Relaxed point defects in Zr3Pt3Sb4 (I-43d)

Each is one defect in a periodic cell, named by the atoms that it adds and removes. Nearby atoms may have rearranged, and its site needn't be the most stable one. Unless it was free, the lattice is the bulk crystal's, which may come from another functional.

Mn in place of one Pt atom (MnPt47Sb64Zr48, charge -3), relaxed in r2SCAN:
160
Lattice="9.4469 9.4469 -9.4469 9.4469 9.4469 9.4469 9.4469 -9.4469 -9.4469" pbc="T T T"
Pt 17.714 0.001 -16.534
Sb 15.676 1.501 -15.671
Zr 18.899 2.36 -15.354
Zr 16.526 -1.183 -14.173
Pt 16.533 3.543 -14.172
Sb 15.01 -3.863 -13.332
Sb 15.035 5.582 -13.309
Zr 14.165 2.377 -12.982
Sb 17.386 1.511 -12.663
Sb 20.419 3.201 -12.672
Pt 12.969 -4.699 -11.83
Pt 15.351 0.008 -11.811
Pt 13.01 4.744 -11.788
Zr 17.73 4.729 -11.795
Pt 22.457 4.705 -11.833
Sb 17.381 -1.5 -10.959
Sb 20.416 6.2 -10.972
Sb 10.971 6.244 -10.947
Sb 17.395 7.935 -10.95
Zr 14.162 -2.36 -10.642
Pt 18.907 2.353 -10.634
Zr 14.198 7.112 -10.583
Zr 23.612 7.069 -10.637
Sb 13.32 0.859 -10.299
Sb 15.035 3.875 -10.285
Zr 11.814 -5.901 -9.464
Pt 11.809 -1.174 -9.451
Pt 21.255 8.251 -9.484
Zr 16.541 1.201 -9.442
Zr 11.817 3.551 -9.447
Zr 21.249 3.552 -9.449
Pt 16.519 5.917 -9.432
Pt 11.816 8.276 -9.434
Sb 10.301 0.854 -8.592
Sb 8.593 3.875 -8.587
Sb 18.055 3.886 -8.606
Sb 19.689 10.239 -8.553
Zr 9.437 -2.356 -8.281
Pt 14.168 2.362 -8.258
Zr 9.451 7.086 -8.264
Zr 18.793 7.27 -8.216
Sb 12.653 -3.213 -7.947
Sb 15.68 -1.506 -7.942
Sb 12.658 6.235 -7.925
Sb 22.079 6.238 -7.944
Sb 25.124 7.945 -7.948
Sb 15.742 7.978 -7.878
Pt 10.625 -4.728 -7.095
Pt 8.263 0.001 -7.087
Zr 12.991 0 -7.087
Pt 17.715 0.001 -7.087
Pt 10.624 4.724 -7.076
Zr 15.35 4.734 -7.08
Pt 20.062 4.721 -7.064
Zr 13.047 9.446 -7.087
Mn 17.713 9.447 -7.091
Zr 22.386 9.447 -7.087
Sb 15.743 10.912 -6.291
Sb 15.68 1.503 -6.23
Sb 12.654 3.214 -6.225
Sb 22.111 3.225 -6.237
Sb 22.081 12.657 -6.226
Zr 18.796 11.629 -5.957
Pt 14.168 -2.364 -5.913
Zr 9.436 2.355 -5.89
Zr 18.888 2.375 -5.909
Pt 14.17 7.048 -5.89
Pt 23.609 7.1 -5.917
Sb 8.595 -3.876 -5.585
Sb 10.299 -0.853 -5.579
Sb 8.589 5.575 -5.573
Sb 18.028 5.578 -5.572
Sb 10.304 8.587 -5.582
Sb 19.683 8.657 -5.617
Zr 16.628 8.312 -4.904
Zr 21.227 5.954 -4.751
Zr 11.817 -3.55 -4.726
Zr 7.091 -1.181 -4.71
Zr 16.542 -1.201 -4.731
Pt 11.812 1.173 -4.721
Pt 7.069 3.547 -4.735
Pt 16.527 3.535 -4.72
Zr 11.813 5.901 -4.709
Pt 11.818 10.616 -4.739
Pt 21.255 10.644 -4.69
Pt 16.519 12.976 -4.742
Sb 13.319 -0.862 -3.874
Sb 3.864 -0.848 -3.864
Sb 13.341 8.59 -3.879
Sb 22.761 8.608 -3.875
Sb 15.014 5.557 -3.842
Pt 18.904 7.102 -3.555
Zr 14.197 11.782 -3.589
Pt 9.45 -2.369 -3.548
Zr 4.728 2.362 -3.528
Zr 14.162 2.359 -3.529
Pt 9.443 7.086 -3.541
Sb 7.918 1.52 -3.201
Sb 17.38 1.5 -3.212
Sb 10.946 3.201 -3.214
Sb 20.395 3.224 -3.222
Sb 17.393 10.96 -3.221
Sb 20.416 12.693 -3.199
Pt 5.914 -0.025 -2.366
Zr 10.617 -0.007 -2.351
Pt 15.351 -0.012 -2.362
Zr 8.255 4.706 -2.357
Zr 17.703 4.738 -2.369
Zr 10.636 9.437 -2.37
Pt 15.36 9.466 -2.363
Zr 20.063 9.453 -2.375
Zr 17.73 14.165 -2.377
Pt 12.97 4.702 -2.343
Sb 10.946 6.221 -1.503
Sb 20.391 6.245 -1.512
Sb 17.365 7.929 -1.523
Sb 17.388 17.384 -1.507
Pt 9.462 2.343 -1.169
Pt 18.892 2.36 -1.183
Zr 14.174 7.085 -1.195
Pt 18.897 11.815 -1.176
Sb 13.318 0.838 -0.851
Sb 5.564 3.891 -0.883
Sb 13.313 10.293 -0.861
Sb 15.033 13.313 -0.862
Sb 3.897 0.856 -0.847
Sb 15.009 3.865 -0.839
Zr 16.527 1.184 0
Zr 11.782 3.494 0.024
Pt 7.081 5.911 -0.005
Pt 16.519 5.9 0.008
Pt 11.808 8.257 0.002
Zr 16.537 10.629 -0.015
Pt 16.534 15.351 0
Zr 7.189 1.13 0.189
Sb 8.582 3.866 0.845
Sb 18.035 3.871 0.848
Sb 0.858 0.86 0.857
Sb 10.306 10.295 0.852
Pt 14.161 2.347 1.193
Pt 4.724 2.398 1.167
Zr 9.441 7.071 1.184
Pt 14.168 11.805 1.173
Sb 12.663 6.224 1.513
Sb 15.677 7.939 1.511
Pt 10.616 4.723 2.338
Zr 5.904 4.711 2.355
Zr 15.332 4.716 2.37
Zr 12.993 9.447 2.361
Zr 15.33 14.177 2.351
Sb 3.214 3.212 3.201
Sb 15.675 10.953 3.211
Pt 14.169 7.088 3.55
Sb 8.611 5.56 3.881
Sb 10.304 8.599 3.87
Zr 11.802 5.897 4.723
Pt 11.81 10.637 4.719
Sb 5.59 5.571 5.561
Pt 9.459 7.094 5.91
Zr 10.637 9.456 7.091

Sc in place of one Pt atom (Pt23Sb32ScZr24, charge -1, atomic moments summing to 1.4 μB), loosely relaxed in r2SCAN:
80
Lattice="-9.4469 -9.4469 0 -9.4469 0 -9.4469 0 -9.4469 -9.4469" pbc="T T T"
Sb -18.044 -18.036 -18.082
Pt -10.629 -9.437 -16.57
Zr -12.998 -14.165 -16.54
Sb -15.7 -15.693 -15.7
Pt -14.114 -11.816 -15.355
Zr -9.458 -7.078 -15.354
Sb -8.596 -10.301 -15.055
Sb -10.341 -13.237 -15.046
Zr -16.444 -13.108 -14.175
Zr -11.815 -10.589 -14.187
Pt -7.111 -8.266 -14.198
Pt -11.828 -15.288 -14.127
Sb -13.343 -13.292 -13.277
Sb -14.988 -10.294 -13.319
Sb -5.623 -10.292 -13.302
Zr -14.177 -16.54 -13.005
Pt -9.457 -11.792 -12.994
Sb -10.944 -7.949 -12.668
Sb -7.941 -6.24 -12.666
Pt -15.347 -14.21 -11.757
Zr -10.644 -14.147 -11.796
Zr -8.273 -9.455 -11.816
Pt -12.979 -9.429 -11.807
Pt -3.566 -9.417 -11.797
Zr -10.667 -4.722 -11.825
Sb -7.957 -12.672 -10.97
Sb -7.935 -3.217 -10.981
Sb -10.967 -10.942 -10.944
Pt -9.475 -16.554 -10.679
Zr -14.145 -11.813 -10.599
Zr -4.739 -11.821 -10.629
Pt -9.467 -7.053 -10.644
Sb -13.292 -15.038 -10.297
Sb -15.014 -8.587 -10.305
Sb -5.605 -8.566 -10.301
Sb -13.325 -5.59 -10.319
Zr -7.12 -15.362 -9.458
Pt -16.526 -10.613 -9.485
Pt -7.053 -10.636 -9.48
Zr -2.352 -8.241 -9.471
Zr -7.108 -5.929 -9.451
Pt -11.84 -3.537 -9.462
Pt -11.837 -12.972 -9.441
Zr -11.784 -8.282 -9.383
Sb -10.303 -15.023 -8.628
Sb -8.644 -8.589 -8.621
Sb -10.31 -5.552 -8.61
Zr -9.432 -11.804 -8.319
Pt -14.189 -7.062 -8.276
Pt -4.706 -7.083 -8.27
Zr -9.446 -2.328 -8.312
Sb -6.209 -12.678 -7.951
Sb -3.229 -10.936 -7.963
Sb -6.173 -3.189 -8.004
Sb -12.49 -10.888 -7.816
Pt -8.255 -4.605 -7.161
Pt -8.275 -14.182 -7.114
Zr -15.333 -9.456 -7.092
Zr -5.897 -9.443 -7.141
Zr -3.55 -4.714 -7.085
Sc -10.356 -9.383 -6.584
Sb -6.247 -6.234 -6.261
Sb -12.687 -7.879 -6.222
Sb -3.22 -7.943 -6.24
Pt -4.801 -2.389 -5.897
Zr -9.4 -6.729 -5.833
Sb -10.328 -13.325 -5.607
Sb -8.243 -10.69 -5.552
Pt -7.125 -8.31 -4.793
Pt -2.36 -5.93 -4.734
Zr -7.108 -3.547 -4.747
Zr -12.029 -10.823 -4.569
Sb -3.928 -3.955 -3.885
Zr -4.733 -7.122 -3.552
Pt -9.527 -11.864 -3.527
Sb -10.953 -7.987 -3.318
Sb -7.927 -6.281 -3.227
Zr -8.268 -9.498 -2.422
Pt -5.937 -4.742 -2.37
Sb -1.529 -1.505 -1.507

Sc in place of one Pt atom (Pt23Sb32ScZr24, charge +1, atomic moments summing to 1.4 μB), loosely relaxed in r2SCAN:
80
Lattice="-9.4469 -9.4469 0 -9.4469 0 -9.4469 0 -9.4469 -9.4469" pbc="T T T"
Sb -18.053 -18.061 -18.065
Pt -10.641 -9.476 -16.563
Zr -12.984 -14.242 -16.517
Sb -15.754 -15.685 -15.685
Pt -14.175 -11.859 -15.36
Zr -9.466 -7.096 -15.387
Sb -10.278 -13.305 -15.038
Sb -8.612 -10.331 -15.043
Pt -11.698 -15.421 -14.26
Zr -11.827 -10.695 -14.222
Zr -16.534 -12.999 -14.143
Pt -7.188 -8.268 -14.145
Sb -13.302 -13.421 -13.354
Sb -15.083 -10.377 -13.36
Sb -5.627 -10.312 -13.293
Pt -9.422 -11.836 -12.995
Zr -14.311 -16.539 -12.821
Sb -10.913 -7.949 -12.744
Sb -7.935 -6.177 -12.673
Pt -13.01 -9.525 -11.973
Zr -10.648 -14.173 -11.827
Pt -15.351 -14.095 -11.758
Zr -8.285 -9.472 -11.818
Pt -3.55 -9.484 -11.809
Zr -10.605 -4.706 -11.838
Sb -7.933 -12.686 -10.951
Sb -10.957 -10.973 -11.002
Sb -7.968 -3.201 -10.95
Pt -9.415 -7.056 -10.674
Pt -9.457 -16.521 -10.608
Zr -14.147 -11.809 -10.602
Zr -4.698 -11.827 -10.597
Sb -13.298 -14.996 -10.289
Sb -14.989 -8.603 -10.297
Sb -5.555 -8.605 -10.278
Sb -13.341 -5.613 -10.253
Zr -11.863 -8.242 -9.82
Pt -16.526 -10.618 -9.496
Pt -7.06 -10.642 -9.484
Zr -2.342 -8.287 -9.462
Zr -7.083 -5.913 -9.463
Zr -7.08 -15.363 -9.423
Pt -11.796 -12.955 -9.446
Pt -11.781 -3.616 -9.446
Sb -8.617 -8.656 -8.659
Sb -10.305 -15.006 -8.598
Sb -10.274 -5.688 -8.548
Pt -4.686 -7.085 -8.277
Zr -9.442 -2.37 -8.3
Zr -9.448 -11.771 -8.203
Pt -14.116 -7.156 -8.191
Sb -6.154 -3.165 -7.971
Sb -6.238 -12.663 -7.94
Sb -3.218 -11.014 -7.944
Sb -12.495 -10.849 -7.9
Pt -8.21 -4.64 -7.168
Pt -8.283 -14.141 -7.121
Zr -15.467 -9.465 -7.072
Zr -5.902 -9.434 -7.085
Sc -10.938 -8.481 -7.095
Zr -3.526 -4.694 -7.108
Sb -6.152 -6.18 -6.253
Sb -3.208 -7.952 -6.247
Pt -4.713 -2.3 -5.918
Sb -13.171 -8.008 -5.759
Sb -8.814 -10.126 -5.652
Zr -9.112 -6.773 -5.701
Sb -10.28 -13.283 -5.585
Pt -2.341 -5.892 -4.761
Zr -11.82 -10.659 -4.673
Pt -6.993 -8.258 -4.731
Zr -7.031 -3.528 -4.726
Sb -3.844 -3.864 -3.89
Pt -9.405 -11.775 -3.566
Zr -4.679 -7.112 -3.536
Sb -10.929 -7.967 -3.207
Sb -7.85 -6.265 -3.109
Zr -8.249 -9.464 -2.402
Pt -5.858 -4.71 -2.368
Sb -1.513 -1.547 -1.508

Sc in place of one Pt atom (Pt23Sb32ScZr24, charge +3), loosely relaxed in r2SCAN:
80
Lattice="-9.4469 -9.4469 0 -9.4469 0 -9.4469 0 -9.4469 -9.4469" pbc="T T T"
Sb -18.065 -18.06 -18.082
Pt -10.642 -9.479 -16.572
Zr -12.995 -14.238 -16.524
Sb -15.748 -15.702 -15.692
Pt -14.173 -11.868 -15.353
Zr -9.467 -7.098 -15.41
Sb -10.285 -13.295 -15.039
Sb -8.626 -10.334 -15.039
Pt -11.677 -15.448 -14.288
Zr -11.828 -10.688 -14.226
Zr -16.525 -13.02 -14.137
Pt -7.199 -8.268 -14.149
Sb -13.297 -13.446 -13.361
Sb -15.055 -10.378 -13.351
Sb -5.63 -10.302 -13.299
Pt -9.425 -11.848 -12.99
Zr -14.325 -16.555 -12.834
Sb -10.902 -7.945 -12.751
Sb -7.942 -6.178 -12.677
Pt -13.003 -9.481 -11.95
Zr -10.68 -14.156 -11.81
Pt -15.35 -14.112 -11.769
Zr -8.286 -9.48 -11.832
Pt -3.556 -9.488 -11.8
Zr -10.609 -4.701 -11.847
Sb -10.969 -10.97 -11.012
Sb -7.968 -3.204 -10.959
Sb -7.93 -12.679 -10.947
Pt -9.438 -7.041 -10.687
Pt -9.454 -16.494 -10.618
Zr -14.168 -11.832 -10.64
Zr -4.695 -11.819 -10.594
Sb -13.299 -14.988 -10.281
Sb -15.001 -8.611 -10.297
Sb -5.566 -8.603 -10.279
Sb -13.339 -5.617 -10.257
Zr -11.871 -8.273 -9.844
Pt -16.524 -10.625 -9.495
Pt -7.066 -10.635 -9.462
Zr -2.349 -8.271 -9.468
Zr -7.086 -5.907 -9.478
Zr -7.071 -15.355 -9.399
Pt -11.815 -12.926 -9.434
Pt -11.787 -3.619 -9.445
Sb -8.691 -8.678 -8.72
Sb -10.313 -14.99 -8.604
Sb -10.27 -5.689 -8.547
Pt -4.699 -7.083 -8.285
Zr -9.439 -2.368 -8.303
Zr -9.424 -11.814 -8.197
Pt -14.101 -7.182 -8.201
Sb -6.164 -3.169 -7.972
Sb -6.236 -12.664 -7.936
Sb -3.217 -11.016 -7.941
Sb -12.409 -10.824 -7.838
Pt -8.22 -4.658 -7.154
Pt -8.28 -14.146 -7.115
Zr -15.5 -9.467 -7.068
Zr -5.87 -9.464 -7.08
Sc -10.898 -8.469 -7.069
Zr -3.536 -4.696 -7.1
Sb -3.205 -7.951 -6.26
Sb -6.163 -6.194 -6.268
Pt -4.72 -2.269 -5.937
Sb -13.16 -8.013 -5.779
Sb -10.279 -13.286 -5.581
Sb -8.828 -10.066 -5.64
Zr -9.106 -6.722 -5.568
Pt -2.34 -5.895 -4.764
Pt -6.97 -8.27 -4.733
Zr -7.03 -3.523 -4.733
Zr -11.826 -10.671 -4.649
Sb -3.848 -3.859 -3.91
Pt -9.395 -11.761 -3.58
Zr -4.663 -7.098 -3.552
Sb -10.934 -7.971 -3.188
Sb -7.793 -6.29 -3.078
Zr -8.249 -9.476 -2.398
Pt -5.851 -4.692 -2.372
Sb -1.51 -1.551 -1.508

Sc in place of one Pt atom (Pt23Sb32ScZr24, atomic moments summing to 2 μB), loosely relaxed in r2SCAN:
80
Lattice="-9.4469 -9.4469 0 -9.4469 0 -9.4469 0 -9.4469 -9.4469" pbc="T T T"
Sb -18.044 -18.041 -18.072
Pt -10.628 -9.44 -16.562
Zr -12.993 -14.165 -16.532
Sb -15.701 -15.681 -15.69
Pt -14.111 -11.818 -15.352
Zr -9.455 -7.077 -15.354
Sb -10.327 -13.255 -15.044
Sb -8.597 -10.3 -15.047
Zr -16.461 -13.07 -14.175
Zr -11.814 -10.596 -14.186
Pt -7.111 -8.26 -14.193
Pt -11.814 -15.295 -14.126
Sb -13.335 -13.298 -13.281
Sb -14.982 -10.3 -13.32
Sb -5.618 -10.282 -13.304
Zr -14.176 -16.531 -12.997
Pt -9.447 -11.801 -12.998
Sb -10.942 -7.937 -12.675
Sb -7.944 -6.231 -12.67
Pt -15.347 -14.206 -11.767
Zr -10.627 -14.154 -11.809
Zr -8.27 -9.451 -11.813
Pt -12.975 -9.424 -11.814
Pt -3.567 -9.419 -11.782
Zr -10.654 -4.724 -11.816
Sb -7.942 -12.659 -10.974
Sb -10.963 -10.946 -10.964
Sb -7.931 -3.222 -10.971
Pt -9.46 -16.556 -10.667
Zr -14.15 -11.814 -10.61
Zr -4.734 -11.813 -10.614
Pt -9.46 -7.055 -10.645
Sb -13.299 -15.052 -10.304
Sb -15.015 -8.594 -10.305
Sb -5.608 -8.566 -10.29
Sb -13.328 -5.584 -10.304
Zr -7.112 -15.359 -9.458
Pt -11.825 -12.995 -9.48
Pt -16.534 -10.618 -9.482
Pt -7.052 -10.633 -9.465
Zr -2.353 -8.246 -9.461
Zr -7.108 -5.921 -9.464
Pt -11.827 -3.543 -9.461
Zr -11.816 -8.257 -9.431
Sb -10.303 -15.03 -8.625
Sb -8.676 -8.616 -8.641
Sb -10.304 -5.561 -8.606
Zr -9.421 -11.858 -8.339
Pt -14.203 -7.07 -8.271
Pt -4.712 -7.082 -8.264
Zr -9.444 -2.338 -8.295
Sb -3.222 -10.944 -7.957
Sb -6.187 -3.19 -7.99
Sb -6.207 -12.674 -7.942
Sb -12.572 -10.931 -7.911
Pt -8.273 -14.179 -7.12
Zr -5.887 -9.451 -7.117
Zr -15.37 -9.438 -7.094
Zr -3.552 -4.722 -7.106
Pt -8.255 -4.633 -7.144
Sc -10.455 -9.449 -6.681
Sb -6.245 -6.232 -6.26
Sb -12.694 -7.862 -6.217
Sb -3.213 -7.939 -6.238
Pt -4.778 -2.358 -5.907
Zr -9.39 -6.797 -5.835
Sb -10.314 -13.311 -5.606
Sb -8.288 -10.613 -5.534
Pt -7.082 -8.292 -4.761
Zr -7.096 -3.541 -4.754
Pt -2.359 -5.912 -4.741
Zr -12.005 -10.796 -4.519
Sb -3.927 -3.935 -3.901
Pt -9.515 -11.863 -3.511
Zr -4.723 -7.111 -3.54
Sb -10.954 -7.977 -3.291
Sb -7.923 -6.27 -3.222
Zr -8.258 -9.491 -2.407
Pt -5.924 -4.731 -2.37
Sb -1.519 -1.504 -1.49

Sc in place of one Pt atom (Pt23Sb32ScZr24, charge +2, atomic moments summing to 0.7 μB), loosely relaxed in r2SCAN:
80
Lattice="-9.4469 -9.4469 0 -9.4469 0 -9.4469 0 -9.4469 -9.4469" pbc="T T T"
Sb -18.06 -18.059 -18.072
Pt -10.643 -9.476 -16.569
Zr -12.987 -14.241 -16.523
Sb -15.742 -15.696 -15.699
Pt -14.177 -11.855 -15.357
Zr -9.469 -7.095 -15.398
Sb -10.285 -13.298 -15.033
Sb -8.62 -10.327 -15.042
Pt -11.708 -15.42 -14.265
Zr -11.832 -10.684 -14.227
Zr -16.532 -13.004 -14.142
Pt -7.191 -8.264 -14.15
Sb -13.305 -13.42 -13.355
Sb -15.071 -10.374 -13.353
Sb -5.629 -10.303 -13.297
Pt -9.422 -11.833 -12.993
Zr -14.315 -16.542 -12.831
Sb -10.909 -7.942 -12.746
Sb -7.941 -6.18 -12.672
Pt -13.011 -9.482 -11.957
Zr -10.657 -14.163 -11.817
Pt -15.353 -14.103 -11.766
Zr -8.284 -9.476 -11.83
Pt -3.554 -9.482 -11.812
Zr -10.609 -4.7 -11.845
Sb -10.974 -10.979 -11.017
Sb -7.969 -3.2 -10.957
Sb -7.932 -12.684 -10.949
Pt -9.439 -7.05 -10.681
Pt -9.459 -16.504 -10.607
Zr -14.156 -11.816 -10.611
Zr -4.698 -11.82 -10.597
Sb -13.3 -14.989 -10.286
Sb -15.009 -8.602 -10.3
Sb -5.563 -8.605 -10.28
Sb -13.335 -5.621 -10.258
Zr -11.883 -8.306 -9.826
Pt -16.531 -10.62 -9.496
Pt -7.066 -10.641 -9.471
Zr -2.349 -8.277 -9.466
Zr -7.083 -5.904 -9.47
Pt -11.789 -3.612 -9.451
Zr -7.076 -15.361 -9.412
Pt -11.801 -12.942 -9.436
Sb -8.668 -8.677 -8.711
Sb -10.309 -14.998 -8.595
Sb -10.263 -5.662 -8.559
Pt -4.701 -7.083 -8.283
Zr -9.441 -2.366 -8.297
Zr -9.448 -11.792 -8.185
Pt -14.071 -7.189 -8.196
Sb -6.162 -3.163 -7.971
Sb -6.235 -12.667 -7.938
Sb -3.218 -11.013 -7.945
Sb -12.465 -10.816 -7.885
Pt -8.279 -14.142 -7.114
Zr -15.481 -9.468 -7.075
Zr -5.891 -9.457 -7.077
Sc -10.893 -8.376 -7.096
Zr -3.53 -4.692 -7.104
Pt -8.214 -4.646 -7.149
Sb -3.209 -7.948 -6.258
Sb -6.162 -6.185 -6.26
Pt -4.716 -2.279 -5.929
Sb -13.155 -8.017 -5.768
Sb -8.82 -10.099 -5.656
Sb -10.28 -13.284 -5.581
Zr -9.118 -6.752 -5.612
Pt -2.346 -5.891 -4.763
Zr -11.814 -10.651 -4.681
Pt -6.982 -8.262 -4.732
Zr -7.029 -3.518 -4.726
Sb -3.846 -3.852 -3.9
Pt -9.4 -11.765 -3.575
Zr -4.677 -7.093 -3.548
Sb -10.935 -7.956 -3.195
Sb -7.826 -6.273 -3.09
Zr -8.259 -9.465 -2.402
Pt -5.853 -4.699 -2.369
Sb -1.514 -1.543 -1.513

Sc in place of one Pt atom (Pt23Sb32ScZr24, charge -2, atomic moments summing to 0.7 μB), loosely relaxed in r2SCAN:
80
Lattice="-9.4469 -9.4469 0 -9.4469 0 -9.4469 0 -9.4469 -9.4469" pbc="T T T"
Sb -18.037 -18.036 -18.071
Pt -10.631 -9.436 -16.569
Zr -12.992 -14.167 -16.539
Sb -15.689 -15.693 -15.693
Pt -14.113 -11.816 -15.358
Zr -9.46 -7.076 -15.347
Sb -8.592 -10.298 -15.057
Sb -10.343 -13.243 -15.045
Zr -16.443 -13.101 -14.173
Zr -11.815 -10.588 -14.186
Pt -7.105 -8.266 -14.197
Pt -11.831 -15.276 -14.1
Sb -13.347 -13.281 -13.268
Sb -14.997 -10.294 -13.325
Sb -5.616 -10.291 -13.303
Zr -14.173 -16.535 -12.998
Pt -9.458 -11.789 -12.999
Sb -10.946 -7.946 -12.666
Sb -7.935 -6.24 -12.666
Zr -10.628 -14.14 -11.783
Zr -8.27 -9.464 -11.813
Pt -12.981 -9.434 -11.82
Pt -3.557 -9.415 -11.799
Zr -10.67 -4.729 -11.825
Pt -15.346 -14.203 -11.747
Sb -7.96 -12.686 -10.98
Sb -7.935 -3.218 -10.974
Sb -10.965 -10.936 -10.942
Pt -9.457 -16.546 -10.66
Zr -14.137 -11.803 -10.592
Zr -4.732 -11.824 -10.644
Pt -9.459 -7.055 -10.645
Sb -13.291 -15.042 -10.292
Sb -15.01 -8.586 -10.304
Sb -5.598 -8.562 -10.305
Sb -13.32 -5.594 -10.323
Zr -7.11 -15.361 -9.453
Pt -16.528 -10.613 -9.481
Pt -7.034 -10.646 -9.506
Zr -2.345 -8.226 -9.471
Pt -11.838 -3.535 -9.464
Pt -11.839 -12.972 -9.444
Zr -7.111 -5.935 -9.446
Zr -11.767 -8.27 -9.342
Sb -10.299 -15.013 -8.62
Sb -8.646 -8.603 -8.62
Sb -10.313 -5.558 -8.613
Zr -9.416 -11.767 -8.353
Pt -14.179 -7.064 -8.268
Pt -4.712 -7.084 -8.264
Zr -9.448 -2.331 -8.308
Sb -6.209 -12.684 -7.955
Sb -3.233 -10.932 -7.968
Sb -6.183 -3.199 -8.004
Sb -12.499 -10.883 -7.827
Zr -5.917 -9.45 -7.158
Pt -8.267 -4.611 -7.152
Pt -8.27 -14.189 -7.101
Zr -15.327 -9.449 -7.099
Zr -3.555 -4.713 -7.087
Sc -10.369 -9.403 -6.638
Sb -6.266 -6.241 -6.262
Sb -12.659 -7.878 -6.2
Sb -3.226 -7.945 -6.238
Pt -4.805 -2.389 -5.902
Zr -9.454 -6.771 -5.849
Sb -10.33 -13.321 -5.613
Sb -8.264 -10.682 -5.551
Pt -7.136 -8.312 -4.794
Zr -7.111 -3.553 -4.751
Pt -2.366 -5.929 -4.734
Zr -12.021 -10.812 -4.589
Sb -3.931 -3.952 -3.888
Zr -4.736 -7.127 -3.552
Pt -9.528 -11.875 -3.524
Sb -10.942 -7.972 -3.287
Sb -7.934 -6.279 -3.234
Zr -8.281 -9.495 -2.431
Pt -5.935 -4.749 -2.37
Sb -1.527 -1.504 -1.509
